Relaxed structures from a DFT study of these cases:
- solid Mo(C9H14Si)(CO)3 (C9H14Si has SMILES C[Si](C)(C)c1ccccc1); molecular crystal, 2 formula units per primitive cell
- gaseous Mo(C9H14Si)(CO)3 (C9H14Si has SMILES C[Si](C)(C)c1ccccc1); 2 formula units per primitive cell

They can include metastable forms, forms that only their symmetry keeps from distorting, and reference structures, such as a clean host or a free molecule. Many lattices were held, and may come from another functional.

The crystal (Mo(C9H14Si)(CO)3), relaxed in rev-vdW-DF2 with the lattice free:
{"group": "P-1", "cell": {"a": 6.377, "b": 6.806, "c": 16.31, "alpha": 84.6, "beta": 79.29, "gamma": 76.09}, "sites": [["C", "2i", 0.0266, 0.2734, 0.5812], ["C", "2i", 0.0698, 0.3299, 0.2554], ["C", "2i", 0.1042, 0.7996, 0.2109], ["C", "2i", 0.1221, 0.3394, 0.0912], ["C", "2i", 0.1231, 0.8087, 0.1232], ["C", "2i", 0.2902, 0.7173, 0.2516], ["C", "2i", 0.3308, 0.7359, 0.0728], ["C", "2i", 0.3718, 0.9134, 0.4002], ["C", "2i", 0.4395, 0.4465, 0.3993], ["C", "2i", 0.4762, 0.2086, 0.1715], ["C", "2i", 0.4837, 0.3436, 0.8891], ["C", "2i", 0.4946, 0.6458, 0.1998], ["H", "2i", 0.0208, 0.1294, 0.906], ["H", "2i", 0.0405, 0.2854, 0.5126], ["H", "2i", 0.0567, 0.1432, 0.7519], ["H", "2i", 0.0987, 0.3913, 0.5994], ["H", "2i", 0.1256, 0.1235, 0.5979], ["H", "2i", 0.2533, 0.0576, 0.3917], ["H", "2i", 0.3239, 0.3998, 0.927], ["H", "2i", 0.3453, 0.7415, 0.0049], ["H", "2i", 0.3592, 0.4204, 0.7722], ["H", "2i", 0.3836, 0.5599, 0.6168], ["H", "2i", 0.3925, 0.8943, 0.4663], ["H", "2i", 0.4012, 0.413, 0.4671], ["H", "2i", 0.4068, 0.3248, 0.3672], ["H", "2i", 0.4695, 0.0755, 0.6382], ["Mo", "2i", 0.2518, 0.4603, 0.1679], ["O", "2i", 0.0381, 0.7512, 0.692], ["O", "2i", 0.0407, 0.268, 0.0458], ["O", "2i", 0.3817, 0.9371, 0.825], ["Si", "2i", 0.2685, 0.6992, 0.3698]]}

A free molecule (12 C, 14 H, 1 Mo, 3 O and 1 Si atoms), relaxed in rev-vdW-DF2:
31
pbc="F F F"
H -0.557 -3.494 1.186
H -1.475 -2.316 0.211
H 0.059 -2.977 -0.397
H 2.067 -2.639 2.647
H 2.752 -2.171 1.074
H 2.712 -0.997 2.409
H -0.719 -1.4 3.539
H 0.004 0.209 3.367
H -1.513 -0.187 2.512
H 1.187 3.117 -2.499
H 1.679 0.749 -3.16
H 0.454 3.642 -0.15
H 1.303 -1.099 -1.53
H 0.09 1.796 1.476
O -3.416 0.813 0.48
O -2.065 -1.295 -3.076
O -2.549 3.044 -3.184
C -2.491 0.918 -0.23
C -1.653 -0.4 -2.445
C -1.951 2.299 -2.509
C -0.463 -2.63 0.509
C 2.151 -1.812 1.924
C -0.534 -0.583 2.823
C 1.071 2.312 -1.773
C 1.351 0.98 -2.147
C 0.657 2.612 -0.442
C 1.133 -0.07 -1.206
C 0.454 1.555 0.475
C 0.712 0.185 0.131
Si 0.451 -1.232 1.363
Mo -0.898 1.072 -1.377

A free molecule (12 C, 14 H, 1 Mo, 3 O and 1 Si atoms), relaxed in rev-vdW-DF2:
31
pbc="F F F"
H -0.706 -0.102 -2.78
H 0.705 0.972 -2.978
H 0.715 -0.645 -3.704
H 3.432 -1.256 -2.212
H 3.365 0.361 -1.473
H 3.507 -1.082 -0.442
H 0.954 -3.191 -1.917
H 1.107 -3.053 -0.157
H -0.452 -2.693 -0.948
H -0.404 2.336 3.422
H -0.216 3.426 1.168
H -0.002 -0.137 3.626
H 0.476 2.108 -0.826
H 0.693 -1.476 1.649
O -3.626 -0.718 2.997
O -2.809 -1.166 -1.217
O -3.764 2.754 0.35
C -2.874 -0.216 2.255
C -2.357 -0.496 -0.368
C -2.962 1.942 0.606
C 0.393 -0.072 -2.819
C 3.038 -0.684 -1.356
C 0.64 -2.597 -1.044
C -0.108 1.753 2.551
C 0 2.362 1.277
C 0.119 0.355 2.66
C 0.398 1.608 0.14
C 0.521 -0.406 1.533
C 0.622 0.202 0.241
Si 1.163 -0.81 -1.276
Mo -1.566 0.623 1.043

A free molecule (12 C, 14 H, 1 Mo, 3 O and 1 Si atoms), relaxed in rev-vdW-DF2:
31
pbc="F F F"
H 3.408 0.388 -1.576
H 1.934 1.384 -1.47
H 2.932 1.101 -0.024
H 3.483 -2.475 -0.298
H 3.008 -1.766 1.264
H 2.048 -3.088 0.56
H 1.705 -1.893 -2.855
H 0.331 -2.604 -1.991
H 0.194 -0.968 -2.689
H -2.947 0.486 2.904
H -0.723 1.607 3.212
H -3.228 -1.301 1.159
H 1.161 1.059 1.677
H -1.339 -1.845 -0.368
O -2.205 0.785 -2.846
O 0.072 3.746 -0.638
O -4.101 3.024 0.373
C -1.972 0.957 -1.711
C -0.552 2.803 -0.335
C -3.148 2.351 0.293
C 2.54 0.633 -0.941
C 2.619 -2.177 0.319
C 0.873 -1.662 -2.17
C -2.106 0.209 2.267
C -0.851 0.841 2.446
C -2.266 -0.803 1.284
C 0.217 0.521 1.564
C -1.184 -1.105 0.42
C 0.1 -0.483 0.554
Si 1.549 -0.92 -0.584
Mo -1.554 1.193 0.197
